Relaxed structures from a DFT study of these cases:
- Ti in place of one Cu atom in the top plane of the Cu(110) surface
- Ti in place of one Cu atom 1.2 Å below the Cu(110) surface
- Ti in place of one Cu atom 2.5 Å below the Cu(110) surface
- Ti in place of one Cu atom 3.7 Å below the Cu(110) surface

They can include metastable forms, forms that only their symmetry keeps from distorting, and reference structures, such as a clean host or a free molecule. Many lattices were held, and may come from another functional. Learned potentials proposed many of the starting structures, and made any amorphous part.

A slab (53 Cu and 1 Ti atoms), relaxed in rev-vdW-DF2 with the first 18 atoms held:
54
Lattice="7.6515 0 0 -2.5505 7.2139 0 0 0 23.7" pbc="T T F"
Cu 0 0 5.5
Cu 3.401 1.202 5.5
Cu -0.85 2.405 5.5
Cu 2.551 3.607 5.5
Cu -1.7 4.809 5.5
Cu 1.7 6.012 5.5
Cu 5.526 0.601 6.775
Cu 1.275 1.803 6.775
Cu 4.676 3.006 6.775
Cu 0.425 4.208 6.775
Cu 3.826 5.41 6.775
Cu -0.425 6.613 6.775
Cu 0 0 8.05
Cu 3.401 1.202 8.05
Cu -0.85 2.405 8.05
Cu 2.551 3.607 8.05
Cu -1.7 4.809 8.05
Cu 1.7 6.012 8.05
Cu 5.53 0.603 9.33
Cu 1.276 1.805 9.326
Cu 4.677 3.005 9.326
Cu 0.424 4.209 9.326
Cu 3.825 5.409 9.326
Cu -0.429 6.611 9.33
Cu 0 0 10.605
Cu 3.401 1.203 10.603
Cu 6.799 2.405 10.603
Cu 2.551 3.607 10.601
Cu -1.698 4.808 10.603
Cu 1.7 6.011 10.603
Cu 5.527 0.602 11.885
Cu 1.264 1.796 11.879
Cu 4.675 3.002 11.885
Cu 0.426 4.211 11.885
Cu 3.837 5.417 11.88
Cu -0.426 6.611 11.885
Cu 3.388 1.198 13.141
Cu -0.846 2.404 13.144
Cu 2.551 3.606 13.129
Cu 5.948 4.809 13.144
Cu 1.714 6.014 13.141
Cu 0 0 13.199
Cu 5.522 0.612 14.482
Cu 1.276 1.809 14.485
Cu 4.659 2.995 14.461
Cu 0.443 4.218 14.461
Cu 3.826 5.404 14.484
Cu -0.42 6.602 14.482
Cu 3.378 1.189 15.635
Cu -0.861 2.435 15.619
Cu 2.551 3.607 15.626
Cu -1.69 4.778 15.619
Cu 1.723 6.025 15.635
Ti -2.55 7.213 15.786

A slab (53 Cu and 1 Ti atoms), relaxed in rev-vdW-DF2 with the first 18 atoms held:
54
Lattice="7.6515 0 0 -2.5505 7.2139 0 0 0 23.7" pbc="T T F"
Cu 0 0 5.5
Cu 3.401 1.202 5.5
Cu -0.85 2.405 5.5
Cu 2.551 3.607 5.5
Cu -1.7 4.809 5.5
Cu 1.7 6.012 5.5
Cu 5.526 0.601 6.775
Cu 1.275 1.803 6.775
Cu 4.676 3.006 6.775
Cu 0.425 4.208 6.775
Cu 3.826 5.41 6.775
Cu -0.425 6.613 6.775
Cu 0 0 8.05
Cu 3.401 1.202 8.05
Cu -0.85 2.405 8.05
Cu 2.551 3.607 8.05
Cu -1.7 4.809 8.05
Cu 1.7 6.012 8.05
Cu 5.526 0.601 9.328
Cu 1.28 1.801 9.333
Cu 4.676 3.006 9.329
Cu 0.425 4.208 9.319
Cu 3.826 5.409 9.329
Cu -0.43 6.614 9.333
Cu 0.004 0 10.613
Cu 3.397 1.2 10.613
Cu -0.835 2.407 10.592
Cu 2.55 3.605 10.606
Cu -1.7 4.809 10.606
Cu 1.686 6.009 10.592
Cu 5.527 0.6 11.866
Cu 1.279 1.805 11.914
Cu 4.688 2.998 11.878
Cu 0.425 4.208 11.891
Cu 3.814 5.415 11.878
Cu -0.428 6.608 11.915
Cu 6.806 2.387 13.145
Cu 1.697 6.027 13.145
Cu 3.398 1.201 13.164
Cu 2.568 3.6 13.157
Cu 5.934 4.813 13.158
Cu -2.548 7.212 13.164
Cu 5.527 0.6 14.441
Cu 1.282 1.794 14.546
Cu 4.693 2.998 14.461
Cu 3.809 5.413 14.461
Cu -0.431 6.618 14.546
Ti 0.426 4.206 14.56
Cu 3.436 1.206 15.655
Cu 6.734 2.365 15.712
Cu 2.626 3.611 15.72
Cu 5.876 4.799 15.72
Cu 1.769 6.046 15.712
Cu 5.067 7.205 15.655

A slab (53 Cu and 1 Ti atoms), relaxed in rev-vdW-DF2 with the first 18 atoms held:
54
Lattice="7.6515 0 0 -2.5505 7.2139 0 0 0 23.7" pbc="T T F"
Cu 0 0 5.5
Cu 3.401 1.202 5.5
Cu -0.85 2.405 5.5
Cu 2.551 3.607 5.5
Cu -1.7 4.809 5.5
Cu 1.7 6.012 5.5
Cu 5.526 0.601 6.775
Cu 1.275 1.803 6.775
Cu 4.676 3.006 6.775
Cu 0.425 4.208 6.775
Cu 3.826 5.41 6.775
Cu -0.425 6.613 6.775
Cu 0 0 8.05
Cu 3.401 1.202 8.05
Cu -0.85 2.405 8.05
Cu 2.551 3.607 8.05
Cu -1.7 4.809 8.05
Cu 1.7 6.012 8.05
Cu 5.522 0.602 9.327
Cu 1.266 1.801 9.318
Cu 4.678 3.003 9.332
Cu 0.423 4.211 9.332
Cu 3.835 5.413 9.318
Cu -0.421 6.612 9.327
Cu 0 0 10.599
Cu 3.388 1.205 10.598
Cu -0.846 2.401 10.615
Cu 2.551 3.607 10.586
Cu 5.948 4.813 10.615
Cu 1.713 6.009 10.598
Cu 5.502 0.606 11.883
Cu 1.291 1.826 11.884
Cu 4.666 3.002 11.89
Cu 0.435 4.213 11.89
Cu 3.81 5.389 11.884
Cu -0.401 6.608 11.883
Ti 0 0 13.232
Cu 3.393 1.202 13.168
Cu 6.789 2.42 13.154
Cu 2.551 3.607 13.172
Cu -1.688 4.794 13.154
Cu 1.708 6.013 13.168
Cu 5.487 0.6 14.519
Cu 1.3 1.83 14.508
Cu 4.66 2.998 14.489
Cu 0.441 4.217 14.489
Cu 3.801 5.384 14.508
Cu -0.386 6.614 14.519
Cu -0.848 2.406 15.616
Cu 5.949 4.809 15.616
Cu 0 0 15.709
Cu 3.394 1.208 15.683
Cu 2.55 3.607 15.698
Cu 1.707 6.007 15.683

A slab (53 Cu and 1 Ti atoms), relaxed in rev-vdW-DF2 with the first 18 atoms held:
54
Lattice="7.6515 0 0 -2.5505 7.2139 0 0 0 23.7" pbc="T T F"
Cu 0 0 5.5
Cu 3.401 1.202 5.5
Cu -0.85 2.405 5.5
Cu 2.551 3.607 5.5
Cu -1.7 4.809 5.5
Cu 1.7 6.012 5.5
Cu 5.526 0.601 6.775
Cu 1.275 1.803 6.775
Cu 4.676 3.006 6.775
Cu 0.425 4.208 6.775
Cu 3.826 5.41 6.775
Cu -0.425 6.613 6.775
Cu 0 0 8.05
Cu 3.401 1.202 8.05
Cu -0.85 2.405 8.05
Cu 2.551 3.607 8.05
Cu -1.7 4.809 8.05
Cu 1.7 6.012 8.05
Cu 5.54 0.597 9.327
Cu 1.275 1.803 9.319
Cu 4.662 3.01 9.327
Cu 0.426 4.207 9.343
Cu 3.826 5.41 9.319
Cu -0.426 6.614 9.343
Cu 3.434 1.192 10.613
Cu 6.769 2.414 10.613
Cu 2.562 3.633 10.612
Cu 5.943 4.805 10.623
Cu 1.709 6.016 10.623
Cu 5.09 7.187 10.612
Cu 5.542 0.604 11.92
Ti 1.275 1.803 11.921
Cu 4.66 3.002 11.92
Cu 0.417 4.223 11.915
Cu 3.826 5.41 11.919
Cu -0.416 6.597 11.915
Cu 3.437 1.197 13.215
Cu 6.766 2.409 13.215
Cu 2.571 3.638 13.219
Cu 5.937 4.799 13.191
Cu 1.715 6.021 13.191
Cu 5.081 7.182 13.219
Cu 1.276 1.803 14.548
Cu 0.428 4.199 14.493
Cu -0.427 6.62 14.493
Cu 5.544 0.596 14.554
Cu 4.659 3.009 14.554
Cu 3.826 5.41 14.563
Cu 0.029 0.001 15.719
Cu 3.399 1.195 15.698
Cu -0.847 2.41 15.698
Cu 2.522 3.604 15.719
Cu -1.671 4.816 15.67
Cu 1.671 6.002 15.67
